Relaxed structures from a DFT study of EtCpH adsorbed on Al/Ir-terminated IrAl(110)

They can include metastable forms and reference structures, such as a clean host or a free molecule. Learned potentials proposed many of the starting structures, and made any amorphous part.

A slab (Al32C7H10Ir32), relaxed in rev-vdW-DF2 with the first 32 atoms held:
81
Lattice="10.4141 0 0 -3.4714 9.8185 0 0 0 25" pbc="T T F"
Ir 0.868 1.227 6
Al 3.471 1.227 6
Ir 6.075 1.227 6
Al 8.678 1.227 6
Al 0 3.682 6
Ir 2.603 3.682 6
Al 5.207 3.682 6
Ir 7.81 3.682 6
Ir -0.868 6.136 6
Al 1.736 6.136 6
Ir 4.339 6.136 6
Al 6.943 6.136 6
Al -1.736 8.591 6
Ir 0.868 8.591 6
Al 3.471 8.591 6
Ir 6.075 8.591 6
Al 0 0 8.126
Ir 2.603 0 8.126
Al 5.207 0 8.126
Ir 7.81 0 8.126
Ir -0.868 2.455 8.126
Al 1.736 2.455 8.126
Ir 4.339 2.455 8.126
Al 6.943 2.455 8.126
Al -1.736 4.909 8.126
Ir 0.868 4.909 8.126
Al 3.471 4.909 8.126
Ir 6.075 4.909 8.126
Ir -2.603 7.364 8.126
Al 0 7.364 8.126
Ir 2.603 7.364 8.126
Al 5.207 7.364 8.126
Ir 0.876 1.222 10.197
Ir 6.033 1.253 10.226
Ir 2.636 3.647 10.224
Al -0.003 3.679 10.25
Ir 7.773 3.712 10.224
Ir -0.873 6.141 10.192
Ir 4.381 6.116 10.222
Ir 0.859 8.597 10.194
Ir 6.08 8.587 10.195
Al 3.469 1.222 10.322
Al 8.686 1.223 10.277
Al 5.201 3.677 10.314
Al 1.732 6.141 10.272
Al 6.952 6.147 10.316
Al -1.739 8.589 10.256
Al 3.473 8.592 10.25
Ir -0.851 2.482 12.271
Ir 0.853 4.881 12.26
Ir -2.571 7.408 12.297
Ir 2.624 7.388 12.262
Ir -0.9 9.768 12.293
Ir 4.317 9.795 12.269
Al 7.019 2.401 12.379
Al 3.399 4.96 12.378
Al 10.377 0.019 12.537
Al 1.72 2.431 12.471
Ir 4.348 2.509 12.508
Al -1.715 4.949 12.459
Ir 6.038 4.872 12.455
Al 0.032 7.332 12.53
Al 5.229 7.387 12.479
Al 1.713 9.796 12.453
C 6.297 3.867 14.411
C 5.416 2.639 14.451
C 5.451 5.032 14.56
H 3.033 0.252 14.69
C 4.046 3.048 14.682
H 3.21 5.136 14.656
H 7.306 3.818 14.829
H 5.82 1.71 14.862
C 4.083 4.547 15.01
H 5.854 5.932 15.029
H 2.036 2.505 15.252
C 3.074 2.262 15.551
C 3.248 0.754 15.654
H 4.269 0.473 15.957
H 4.036 4.647 16.114
H 2.55 0.341 16.396
H 3.174 2.687 16.57

A slab (Al32C7H10Ir32), relaxed in rev-vdW-DF2 with the first 32 atoms held:
81
Lattice="10.4141 0 0 -3.4714 9.8185 0 0 0 25" pbc="T T F"
Ir 0.868 1.227 6
Al 3.471 1.227 6
Ir 6.075 1.227 6
Al 8.678 1.227 6
Al 0 3.682 6
Ir 2.603 3.682 6
Al 5.207 3.682 6
Ir 7.81 3.682 6
Ir -0.868 6.136 6
Al 1.736 6.136 6
Ir 4.339 6.136 6
Al 6.943 6.136 6
Al -1.736 8.591 6
Ir 0.868 8.591 6
Al 3.471 8.591 6
Ir 6.075 8.591 6
Al 0 0 8.126
Ir 2.603 0 8.126
Al 5.207 0 8.126
Ir 7.81 0 8.126
Ir -0.868 2.455 8.126
Al 1.736 2.455 8.126
Ir 4.339 2.455 8.126
Al 6.943 2.455 8.126
Al -1.736 4.909 8.126
Ir 0.868 4.909 8.126
Al 3.471 4.909 8.126
Ir 6.075 4.909 8.126
Ir -2.603 7.364 8.126
Al 0 7.364 8.126
Ir 2.603 7.364 8.126
Al 5.207 7.364 8.126
Ir 0.905 1.196 10.225
Ir 6.042 1.261 10.222
Ir 2.646 3.657 10.223
Ir 7.804 3.687 10.197
Ir -0.875 6.141 10.195
Al 1.735 6.134 10.249
Ir 4.347 6.133 10.193
Ir 0.826 8.61 10.222
Ir 6.081 8.586 10.193
Al 3.47 1.222 10.309
Al 8.679 1.229 10.25
Al -0.007 3.687 10.277
Al 5.215 3.694 10.32
Al 6.942 6.135 10.257
Al -1.743 8.583 10.325
Al 3.477 8.588 10.273
Ir 7.825 0.029 12.263
Ir 9.53 2.424 12.269
Ir 0.89 4.935 12.269
Ir 6.11 4.96 12.3
Ir 2.584 7.34 12.262
Ir 7.771 7.31 12.297
Al 1.658 2.509 12.374
Al 1.806 9.767 12.379
Ir 2.651 0.03 12.483
Ir 4.315 2.403 12.459
Al 6.955 2.486 12.482
Al -1.702 4.883 12.548
Al 3.506 4.941 12.458
Al -0.021 7.34 12.468
Al 5.172 7.389 12.548
Al 6.928 9.777 12.459
C 2.389 1.077 14.423
C 3.261 2.312 14.406
C 4.635 1.89 14.573
H 1.994 9.625 14.682
C -0.247 9.733 14.65
H 1.376 1.141 14.833
H 2.88 3.248 14.825
C 4.617 0.436 15.021
H 5.351 2.565 15.048
H -1.751 8.243 15.012
H -0.103 7.671 15.266
C -0.773 8.538 15.425
H 4.701 0.428 16.126
C -0.91 8.799 16.931
H -1.551 9.674 17.123
H -1.371 7.931 17.422
H 0.06 8.976 17.418

A slab (Al32C7H10Ir32), relaxed in rev-vdW-DF2 with the first 32 atoms held:
81
Lattice="10.4141 0 0 -3.4714 9.8185 0 0 0 25" pbc="T T F"
Ir 0.868 1.227 6
Al 3.471 1.227 6
Ir 6.075 1.227 6
Al 8.678 1.227 6
Al 0 3.682 6
Ir 2.603 3.682 6
Al 5.207 3.682 6
Ir 7.81 3.682 6
Ir -0.868 6.136 6
Al 1.736 6.136 6
Ir 4.339 6.136 6
Al 6.943 6.136 6
Al -1.736 8.591 6
Ir 0.868 8.591 6
Al 3.471 8.591 6
Ir 6.075 8.591 6
Al 0 0 8.126
Ir 2.603 0 8.126
Al 5.207 0 8.126
Ir 7.81 0 8.126
Ir -0.868 2.455 8.126
Al 1.736 2.455 8.126
Ir 4.339 2.455 8.126
Al 6.943 2.455 8.126
Al -1.736 4.909 8.126
Ir 0.868 4.909 8.126
Al 3.471 4.909 8.126
Ir 6.075 4.909 8.126
Ir -2.603 7.364 8.126
Al 0 7.364 8.126
Ir 2.603 7.364 8.126
Al 5.207 7.364 8.126
Ir 0.875 1.222 10.194
Ir 6.066 1.231 10.191
Al 8.678 1.23 10.249
Ir 2.61 3.677 10.196
Ir 7.766 3.709 10.222
Ir 4.372 6.104 10.222
Ir -0.906 6.169 10.226
Ir 0.861 8.596 10.193
Ir 6.119 8.572 10.226
Al 3.47 1.228 10.258
Al 0.007 3.678 10.272
Al 5.197 3.67 10.318
Al 1.736 6.136 10.252
Al 6.943 6.144 10.313
Al -1.728 8.599 10.329
Al 3.465 8.592 10.27
Ir 7.825 0.018 12.258
Ir 2.643 0.054 12.302
Ir 4.304 2.404 12.299
Ir 9.528 2.433 12.262
Ir 0.882 4.937 12.266
Ir 2.59 7.34 12.264
Al 6.91 2.42 12.447
Al -1.66 4.857 12.37
Al 5.136 7.413 12.387
Al 0.024 0.02 12.463
Al 3.454 4.881 12.481
Ir 6.086 4.959 12.455
Ir 7.765 7.332 12.503
Al 0.019 7.407 12.459
Al 1.704 2.479 12.551
Al 1.768 9.795 12.553
C 7.151 4.994 14.387
C 8.046 6.214 14.401
C 5.79 5.443 14.581
C 7.241 7.389 14.683
H 5.002 7.535 14.746
H 7.522 4.05 14.794
H -1.354 6.126 14.806
H 10.153 0.42 14.935
H 5.064 4.774 15.048
C 5.844 6.887 15.061
H -1.621 8.815 15.143
C -2.579 8.475 15.567
C 6.932 9.672 15.848
H 5.782 6.874 16.17
H 5.978 9.371 16.305
H 0.488 0.557 16.531
H -2.342 7.989 16.536
